Relaxed point defects in TaHf2N3O2 (Cmcm)

Each is one defect in a periodic cell, named by the atoms that it adds and removes. Nearby atoms may have rearranged, and its site needn't be the most stable one. Unless it was free, the lattice is the bulk crystal's, which may come from another functional.

Al in place of one Hf atom (AlHf19N30O20Ta10, charge +3), loosely relaxed in HSE06:
80
Lattice="0 0 -10.2725 0 10.3469 0 10.1368 5.1735 0" pbc="T T T"
Hf 6.077 3.668 -9.595
Hf 4.105 8.847 -9.604
Hf 8.146 8.862 -9.614
Hf 10.123 13.99 -9.602
Hf 2.052 3.699 -9.543
N 2.049 8.317 -9.452
N 6.133 8.262 -9.458
N 0.026 3.11 -9.421
N 4.061 3.087 -9.448
N 8.101 13.435 -9.444
O 6.118 5.643 -9.066
O 2.019 5.678 -9.055
O 4.058 10.824 -9.056
O 8.116 10.814 -9.059
O 0.025 0.467 -9.038
Ta 0.001 2.038 -7.667
N 2.052 2.583 -7.713
Ta 2.067 7.235 -7.738
Ta 6.123 7.194 -7.708
N 0.002 7.713 -7.723
N 4.089 7.715 -7.72
N 8.149 7.721 -7.696
Ta 4.077 12.34 -7.702
Ta 8.14 12.354 -7.713
N 6.054 12.901 -7.69
O 6.092 5.623 -6.375
O 10.028 5.622 -6.361
O 2.029 5.663 -6.41
O 4.114 10.785 -6.372
O 8.173 10.789 -6.367
N 6.122 8.248 -5.958
N 2.049 8.257 -5.968
N 8.11 13.423 -5.973
N 0.063 3.038 -5.918
N 3.992 3.023 -5.86
Hf 2.012 3.777 -5.941
Hf 6.102 3.66 -5.833
Hf 0.009 8.804 -5.827
Hf 4.084 8.813 -5.821
Hf 8.157 8.823 -5.797
Al 9.727 6.359 -4.734
Hf 6.083 6.634 -4.492
Hf 2.051 6.682 -4.47
Hf 4.297 11.795 -4.478
Hf 8.18 11.816 -4.495
N 4.068 7.225 -4.299
N 8.136 7.174 -4.251
N 0.032 7.255 -4.308
N 6.161 12.351 -4.316
O 2.082 4.628 -3.992
O 10.018 15.076 -3.968
O 6.089 4.663 -3.935
O 4.04 9.858 -3.924
O 8.134 9.852 -3.927
N 0.775 2.201 -3.591
N 4.037 2.562 -2.672
N 0.181 2.889 -2.732
N 2.031 7.83 -2.58
N 6.069 7.842 -2.581
Ta 4.011 8.336 -2.576
Ta 7.931 8.335 -2.592
Ta 0.01 8.382 -2.592
N 8.125 13.003 -2.582
Ta 6.198 13.506 -2.555
Ta 2.251 3.345 -2.434
O 6.098 4.694 -1.238
O 2.231 4.791 -1.192
O 0.044 9.897 -1.227
O 4.056 9.881 -1.226
O 8.12 9.876 -1.228
N 2.01 2.133 -0.855
N 8.198 7.238 -0.913
N 6.072 12.415 -0.862
N 0.001 7.271 -0.849
N 4.089 7.259 -0.835
Hf 6.104 6.668 -0.657
Hf 2.046 6.761 -0.652
Hf 4.063 11.831 -0.663
Hf 8.125 11.842 -0.675
Hf 0.034 1.452 -0.525

Al in place of one Hf atom (AlHf19N30O20Ta10, charge +2, atomic moments summing to 0.7 μB), loosely relaxed in HSE06:
80
Lattice="0 0 -10.2725 0 10.3469 0 10.1368 5.1735 0" pbc="T T T"
Hf 2.017 3.692 -9.551
Hf 6.076 3.673 -9.576
Hf 4.063 8.849 -9.585
Hf 8.139 8.871 -9.607
Hf 10.129 13.975 -9.581
N 6.113 8.267 -9.469
N 4.041 3.104 -9.431
N 2.037 8.283 -9.436
N 10.135 8.27 -9.413
N 8.097 13.447 -9.425
O 6.102 5.66 -9.051
O 0.008 0.453 -9.011
O 2.007 5.661 -9.04
O 4.048 10.826 -9.034
O 8.12 10.813 -9.04
N 2.014 2.566 -7.686
Ta 2.046 7.214 -7.697
Ta 6.116 7.212 -7.694
N 4.072 7.738 -7.701
N 8.104 7.747 -7.696
Ta 4.068 12.374 -7.678
Ta 8.125 12.368 -7.693
N 6.059 12.901 -7.688
N 10.134 12.883 -7.697
Ta 10.127 7.225 -7.626
O 2.027 5.651 -6.358
O 6.095 5.651 -6.353
O 8.129 10.811 -6.352
O 9.995 5.664 -6.296
O 4.101 10.824 -6.345
N 2.029 8.286 -5.958
N 8.099 13.442 -5.967
N 4.03 3.097 -5.922
N 10.128 8.246 -5.925
N 6.097 8.268 -5.94
Hf 1.993 3.696 -5.839
Hf 6.081 3.668 -5.804
Hf 4.059 8.849 -5.809
Hf 8.136 8.856 -5.789
Hf 10.123 14.012 -5.803
Al 9.747 6.433 -4.64
Hf 2.016 6.684 -4.466
Hf 6.048 6.659 -4.495
Hf 4.119 11.853 -4.46
Hf 8.118 11.856 -4.475
N 2.045 2.05 -4.266
N 4.045 7.249 -4.282
N -0.001 7.268 -4.303
N 6.099 12.419 -4.294
N 8.121 7.225 -4.185
O 1.999 4.7 -3.915
O 6.073 4.705 -3.907
O 4.017 9.892 -3.906
O 8.08 9.893 -3.918
O 9.942 15.072 -3.937
N 0.925 2.055 -3.517
N 1.99 7.838 -2.563
N 5.99 7.898 -2.559
Ta 3.919 8.367 -2.56
Ta 7.789 8.39 -2.589
N 8.112 12.984 -2.558
Ta 10.095 13.553 -2.584
N 4.125 2.638 -2.548
Ta 2.292 3.248 -2.509
Ta 6.161 3.178 -2.544
O 2.119 4.737 -1.206
O 6.109 4.712 -1.211
O 0.025 9.876 -1.199
O 4.003 9.895 -1.204
O 8.085 9.898 -1.214
N 8.222 7.266 -0.99
N 1.966 2.126 -0.861
N 4.061 7.246 -0.837
N 6.073 12.42 -0.816
N 10.127 12.433 -0.827
Hf 8.111 11.854 -0.656
Hf 2.017 6.705 -0.648
Hf 6.068 6.679 -0.638
Hf 4.062 11.858 -0.624
Hf 0.029 1.419 -0.504

Al in place of one Hf atom (AlHf19N30O20Ta10, charge +1), loosely relaxed in HSE06:
80
Lattice="0 0 -10.2725 0 10.3469 0 10.1368 5.1735 0" pbc="T T T"
Hf 6.083 3.668 -9.578
Hf 4.069 8.842 -9.59
Hf 8.157 8.86 -9.642
Hf 10.132 14.002 -9.594
Hf 2.028 3.69 -9.531
N 6.118 8.263 -9.483
N 0.01 3.098 -9.448
N 4.061 3.113 -9.403
N 2.036 8.292 -9.436
N 8.105 13.449 -9.425
O 0.031 0.482 -9.081
O 6.119 5.657 -9.064
O 8.131 10.808 -9.053
O 2.035 5.673 -9.033
O 4.066 10.817 -9.019
Ta -0.001 2.039 -7.67
N 2.012 2.562 -7.675
Ta 2.038 7.212 -7.694
Ta 6.12 7.206 -7.713
N 4.072 7.732 -7.708
N 8.11 7.736 -7.72
Ta 4.055 12.369 -7.664
Ta 8.132 12.368 -7.695
N 6.059 12.89 -7.676
N 10.135 12.897 -7.699
O 6.079 5.631 -6.369
O 8.129 10.811 -6.365
O 1.988 5.642 -6.348
O 10.054 5.68 -6.305
O 4.042 10.816 -6.333
N 2.03 8.291 -5.961
N 6.095 8.259 -5.96
N 8.094 13.448 -5.962
N 3.999 3.071 -5.894
N 10.115 8.243 -5.943
Hf 6.059 3.641 -5.798
Hf 1.954 3.67 -5.77
Hf 4.061 8.844 -5.811
Hf 8.134 8.839 -5.808
Hf 10.123 14.039 -5.796
Al 9.913 6.535 -4.604
Hf 6.067 6.645 -4.518
Hf 2.021 6.685 -4.475
Hf 8.105 11.854 -4.479
Hf 4.025 11.848 -4.421
N 4.053 7.243 -4.288
N 6.067 12.388 -4.293
N 10.132 12.44 -4.31
N 1.899 2.013 -4.172
N 8.126 7.2 -4.241
O 2.08 4.725 -3.902
O 6.067 4.69 -3.913
O 4.038 9.875 -3.904
O 8.074 9.884 -3.942
O 10.011 15.089 -3.943
N 0.676 2.214 -3.164
N 4.104 2.63 -2.551
Ta 6.128 3.158 -2.559
N 2.002 7.842 -2.567
N 6.025 7.888 -2.578
Ta 3.936 8.353 -2.567
Ta 7.838 8.356 -2.633
N 8.11 12.988 -2.571
Ta 10.096 13.559 -2.607
Ta 2.223 3.242 -2.489
O 2.02 4.743 -1.185
O 6.097 4.708 -1.215
O 0.037 9.872 -1.213
O 4.018 9.89 -1.202
O 8.105 9.896 -1.237
N 8.231 7.259 -1.005
N 2.057 2.138 -0.777
N 4.069 7.236 -0.843
N 6.085 12.424 -0.816
N 10.13 12.444 -0.834
Hf 0.097 1.451 -0.653
Hf 2.01 6.711 -0.65
Hf 6.089 6.68 -0.66
Hf 8.123 11.851 -0.667
Hf 4.076 11.854 -0.61

Al in place of one Hf atom (AlHf19N30O20Ta10, charge -1), loosely relaxed in HSE06:
80
Lattice="0 0 -10.2725 0 10.3469 0 10.1368 5.1735 0" pbc="T T T"
Hf 2.019 3.672 -9.608
Hf 6.08 3.66 -9.607
Hf 0.001 8.85 -9.593
Hf 4.056 8.834 -9.608
Hf 8.118 8.846 -9.608
N 0.001 3.11 -9.439
N 4.055 3.099 -9.449
N 2.03 8.274 -9.444
N 6.084 8.273 -9.448
N 8.111 13.448 -9.443
O 2.026 5.65 -9.05
O 6.093 5.639 -9.058
O 4.052 10.812 -9.058
O 0.004 0.463 -9.004
O 8.121 10.824 -9.05
Ta 0.015 2.038 -7.661
N 2.033 2.542 -7.709
Ta 2.038 7.203 -7.696
Ta 6.115 7.193 -7.704
N 0 7.744 -7.69
N 4.056 7.719 -7.704
N 8.105 7.716 -7.71
Ta 4.054 12.366 -7.704
Ta 8.133 12.377 -7.696
N 6.079 12.89 -7.705
O 2.03 5.648 -6.355
O 6.093 5.63 -6.371
O 4.055 10.803 -6.371
O 8.121 10.82 -6.355
O 0.001 0.555 -6.25
N 0.001 3.145 -5.987
N 4.042 3.089 -5.962
N 2.027 8.293 -5.963
N 6.098 8.263 -5.96
N 8.112 13.466 -5.963
Hf 1.992 3.646 -5.79
Hf 6.07 3.653 -5.811
Hf 4.067 8.826 -5.81
Hf 8.145 8.821 -5.79
Hf 0 8.914 -5.779
Hf 2.027 6.685 -4.469
Hf 6.14 6.665 -4.468
Al 10.133 6.65 -4.494
Hf 4.001 11.837 -4.467
Hf 8.113 11.86 -4.468
N 1.949 2.012 -4.323
N 4.063 7.22 -4.312
N 8.194 7.181 -4.32
N 0.001 7.295 -4.313
N 6.075 12.395 -4.312
O 2.003 4.695 -3.913
O 6.068 4.688 -3.919
O 4.06 9.86 -3.919
O 8.122 9.868 -3.914
O 10.135 15.147 -3.885
N -0.001 2.601 -2.566
N 4.036 2.608 -2.589
Ta 1.953 3.115 -2.596
Ta 6.053 3.132 -2.585
N 2.03 7.819 -2.577
N 6.107 7.779 -2.591
Ta 4.055 8.305 -2.584
Ta 8.153 8.289 -2.595
N 8.112 12.991 -2.577
Ta 10.124 13.57 -2.596
O 2 4.701 -1.227
O 6.071 4.695 -1.23
O 4.062 9.868 -1.229
O 8.133 9.874 -1.227
O 10.135 15.064 -1.192
N 2.025 2.068 -0.829
N 4.058 7.234 -0.842
N 8.112 7.242 -0.828
N 0.001 7.268 -0.846
N 6.08 12.408 -0.842
Hf 0.002 1.512 -0.668
Hf 2.015 6.679 -0.687
Hf 6.093 6.675 -0.684
Hf 4.046 11.849 -0.684
Hf 8.126 11.854 -0.688

Al in place of one Hf atom (AlHf19N30O20Ta10, atomic moments summing to 0.7 μB), loosely relaxed in HSE06:
80
Lattice="0 0 -10.2725 0 10.3469 0 10.1368 5.1735 0" pbc="T T T"
Hf 2.026 3.676 -9.6
Hf 6.074 3.659 -9.6
Hf 0 8.837 -9.599
Hf 4.064 8.833 -9.603
Hf 8.113 8.849 -9.605
N 0.002 3.111 -9.446
N 4.052 3.095 -9.445
N 2.032 8.275 -9.443
N 6.088 8.269 -9.447
N 8.107 13.447 -9.443
O 6.098 5.637 -9.054
O 2.036 5.652 -9.054
O 4.049 10.811 -9.05
O 8.111 10.823 -9.054
O 0.003 0.465 -9.038
Ta 0.017 2.04 -7.697
N 2.031 2.543 -7.711
Ta 2.048 7.199 -7.703
Ta 6.124 7.184 -7.701
N 4.065 7.714 -7.701
N 8.106 7.714 -7.714
Ta 4.047 12.357 -7.699
Ta 8.126 12.371 -7.703
N 6.067 12.889 -7.699
N 10.134 12.903 -7.699
O 2.013 5.639 -6.36
O 6.104 5.622 -6.363
O 4.043 10.797 -6.361
O 8.132 10.811 -6.36
O 0.002 0.507 -6.316
N 0 3.118 -6.009
N 2.038 8.278 -5.962
N 8.099 13.449 -5.961
N 4.016 3.068 -5.936
N 6.119 8.243 -5.941
Hf 6.058 3.644 -5.811
Hf 1.975 3.659 -5.794
Hf 4.078 8.819 -5.812
Hf 8.159 8.83 -5.798
Hf 0 8.863 -5.802
Al 10.129 6.544 -4.66
Hf 2.038 6.683 -4.471
Hf 6.141 6.656 -4.463
Hf 4.003 11.832 -4.46
Hf 8.103 11.854 -4.472
N 1.844 2.014 -4.255
N 4.082 7.211 -4.309
N 8.278 7.181 -4.267
N 0 7.272 -4.313
N 6.054 12.379 -4.307
O 2.07 4.702 -3.92
O 6.078 4.681 -3.919
O 4.05 9.856 -3.917
O 8.07 9.87 -3.922
O 10.13 15.125 -3.929
N 4.038 2.609 -2.59
Ta 6.081 3.134 -2.578
Ta 2.052 3.159 -2.578
N 2.033 7.824 -2.583
N 6.104 7.781 -2.592
Ta 4.037 8.309 -2.581
Ta 8.075 8.325 -2.587
N 8.106 12.997 -2.583
Ta 10.125 13.562 -2.607
N 0.006 2.773 -2.499
O 2.006 4.713 -1.222
O 6.072 4.693 -1.226
O 0.002 9.891 -1.213
O 4.062 9.867 -1.225
O 8.129 9.884 -1.225
N 0 7.272 -0.854
N 2.022 2.077 -0.829
N 4.062 7.237 -0.841
N 8.121 7.25 -0.834
N 6.076 12.409 -0.841
Hf 2.018 6.689 -0.684
Hf 6.094 6.67 -0.673
Hf 4.047 11.842 -0.67
Hf 8.122 11.859 -0.684
Hf 0.004 1.493 -0.647
